Relaxed crystal structures

Sc2S3 (C2/m), relaxed in r2SCAN:
{"group": "C2/m", "cell": {"a": 16.062, "b": 3.733, "c": 11.277, "beta": 103.46}, "sites": [["Sc", "4i", 0.0034, 0, 0.3158], ["Sc", "4i", 0.6715, 0, 0.5669], ["Sc", "4i", 0.6659, 0, 0.9103], ["S", "4i", 0.4979, 0, 0.1755], ["S", "2d", 0.5, 0, 0.5], ["S", "4i", 0.173, 0, 0.0546], ["S", "4i", 0.1671, 0, 0.4091], ["S", "4i", 0.1624, 0, 0.7217]]}

Y2S3 (Fddd), no spin, relaxed in r2SCAN:
{"group": "Fddd", "origin": 2, "cell": {"a": 7.96, "b": 11.103, "c": 23.599}, "sites": [["Y", "16g", 0.125, 0.125, 0.0402], ["Y", "16g", 0.125, 0.125, 0.3796], ["S", "16e", 0.3592, 0.125, 0.125], ["S", "32h", 0.1118, 0.3689, 0.2045]]}

Sc2S3 (Immm), no spin, relaxed in r2SCAN:
{"group": "Immm", "cell": {"a": 11.461, "b": 3.675, "c": 5.124}, "sites": [["Sc", "4e", 0.3407, 0, 0], ["S", "4f", 0.1857, 0.5, 0], ["S", "2c", 0.5, 0.5, 0]]}

Sc2S3 (P-1), relaxed in r2SCAN:
{"group": "P-1", "cell": {"a": 6.498, "b": 6.351, "c": 12.089, "alpha": 84.39, "beta": 100.48, "gamma": 119.82}, "sites": [["Sc", "2i", 0.3371, 0.6605, 0.0216], ["Sc", "2i", 0.0847, -0.0001, 0.2395], ["Sc", "2i", 0.7421, 0.3245, 0.2579], ["Sc", "2i", 0.1807, 0.3417, 0.499], ["S", "2i", 0.3897, 0.0204, 0.123], ["S", "2i", 0.0126, 0.3256, 0.1228], ["S", "2i", 0.7156, 0.6534, 0.1214], ["S", "2i", 0.8267, 0.0115, 0.373], ["S", "2i", 0.0967, 0.6577, 0.3753], ["S", "2i", 0.4543, 0.3262, 0.3761]]}

Sc2S3 (P-1), relaxed in r2SCAN:
{"group": "P-1", "cell": {"a": 6.51, "b": 6.333, "c": 17.974, "alpha": 92.74, "beta": 93.8, "gamma": 119.5}, "sites": [["Sc", "2i", 0.3339, 0.6645, 0.0145], ["Sc", "2i", 0.0589, 0.0523, 0.1593], ["Sc", "2i", 0.713, 0.3812, 0.1715], ["Sc", "2i", 0.1253, 0.4497, 0.3322], ["Sc", "2i", 0.7642, 0.7678, 0.3331], ["Sc", "2i", 0.1795, 0.8404, 0.4997], ["S", "2i", 0.377, 0.0482, 0.0819], ["S", "2i", 0.9985, 0.3522, 0.0816], ["S", "2i", 0.7023, 0.6811, 0.0807], ["S", "2i", 0.7862, 0.094, 0.2482], ["S", "2i", 0.0541, 0.7387, 0.2495], ["S", "2i", 0.4127, 0.4089, 0.2502], ["S", "2i", 0.1039, 0.1215, 0.4165], ["S", "2i", 0.8404, 0.4874, 0.4161], ["S", "2i", 0.4723, 0.805, 0.4163]]}

Sc2S3 (P-1), relaxed in PBEsol:
{"group": "P-1", "cell": {"a": 6.43, "b": 6.265, "c": 17.781, "alpha": 92.85, "beta": 93.75, "gamma": 119.6}, "sites": [["Sc", "2i", 0.3342, 0.6646, 0.0141], ["Sc", "2i", 0.0594, 0.0536, 0.1606], ["Sc", "2i", 0.714, 0.3827, 0.1714], ["Sc", "2i", 0.1228, 0.4494, 0.3325], ["Sc", "2i", 0.7652, 0.7688, 0.3334], ["Sc", "2i", 0.1778, 0.8399, 0.4997], ["S", "2i", 0.3749, 0.049, 0.0814], ["S", "2i", 0.9982, 0.3512, 0.0815], ["S", "2i", 0.7046, 0.6841, 0.0806], ["S", "2i", 0.7806, 0.0918, 0.2485], ["S", "2i", 0.0591, 0.742, 0.2499], ["S", "2i", 0.4123, 0.41, 0.2503], ["S", "2i", 0.1091, 0.1244, 0.4165], ["S", "2i", 0.8346, 0.4847, 0.4163], ["S", "2i", 0.472, 0.8053, 0.4163]]}

Lu2Se3 (P-1), relaxed in r2SCAN:
{"group": "P-1", "cell": {"a": 7.04, "b": 6.887, "c": 13.099, "alpha": 84.37, "beta": 100.54, "gamma": 119.92}, "sites": [["Lu", "2i", 0.3379, 0.6612, 0.0215], ["Lu", "2i", 0.0855, 0.0003, 0.2399], ["Lu", "2i", 0.7438, 0.3254, 0.2581], ["Lu", "2i", 0.1794, 0.3412, 0.499], ["Se", "2i", 0.3886, 0.0214, 0.1223], ["Se", "2i", 0.0123, 0.3248, 0.1229], ["Se", "2i", 0.7172, 0.6544, 0.1214], ["Se", "2i", 0.8214, 0.0082, 0.373], ["Se", "2i", 0.1033, 0.6616, 0.376], ["Se", "2i", 0.4538, 0.3266, 0.3756]]}
